ScAgSe2 (P-421m)

This crystal was modelled from ScAgTe2 (P-421m; itself a constructed crystal) by replacing Te by Se.

r2SCAN: meta-GGA DFT (our DFT code), gave the structure
HSE06: hybrid DFT (VASP), at the r2SCAN geometry
PBEsol: plane-wave DFT (our DFT code), relaxed for itself

Computing times, on virtual CPUs of a shared AMD EPYC server
Method | k-points | One run
r2SCAN (our DFT code) | 4×4×6 | 31 s on 1 CPU
PBEsol (our DFT code) | 4×4×6 | 24 s on 1 CPU
r2SCAN+D3(BJ)-ATM (our DFT code) | 4×4×6 | 25 s on 1 CPU
MS0 (VASP) | 4×4×6 | not given
RS-DDH (our DFT code) | 2×2×3 | 44 s on 1 CPU
HSE06 (VASP) | 2×2×3 | not given
One run is the wall time to compute the 8-atom cell from scratch, at fixed geometry with those k-points, plus any analysis of its bands, orbitals and charges, which differs between methods. One run of RS-DDH (our DFT code) leaves out the run for its permittivity.

For the thermal conductivity, force constants were fitted to randomly displaced supercells, with k-meshes of their own, for the phonons' Boltzmann equation with three-phonon, four-phonon and isotope scattering. The crystal is perfect, ordered and at its 0 K volume, and conduction and scattering by electrons are left out. With r2SCAN or PBEsol, half of about 90 measured crystals came within a fifth and nine in ten within a factor of 2, not counting the softest and most anharmonic, for which no value is given. Heat that tunnels between modes is added, by Wigner's formula. A learned potential lacks long-range dipole forces, and is typically 10 to 25% from DFT.

data_ScAgSe2
_symmetry_space_group_name_H-M 'P-421m'
_symmetry_Int_Tables_number 113
_cell_length_a 6.584
_cell_length_b 6.584
_cell_length_c 4.046
_cell_angle_alpha 90
_cell_angle_beta 90
_cell_angle_gamma 90
loop_
_atom_site_label
_atom_site_fract_x
_atom_site_fract_y
_atom_site_fract_z
Sc1 0.5 0 0.2047
Ag1 0 0 0
Se1 0.1983 0.6983 0.287

At 0 K, r2SCAN finds no imaginary vibration at the zone centre.

Band gap (eV): r2SCAN gives 0.80, HSE06 gives 1.41, PBEsol gives 0.59
Formation energy (eV/atom): r2SCAN gives −1.255, PBEsol gives −1.086
Volume per atom (Å³): r2SCAN gives 21.93, PBEsol gives 20.91
Mean lattice thermal conductivity at 300 K (W/(m K)): r2SCAN gives 1.44

In r2SCAN the gap is nearly direct; the valence edge is mainly Se p; the conduction edge is mainly Sc d.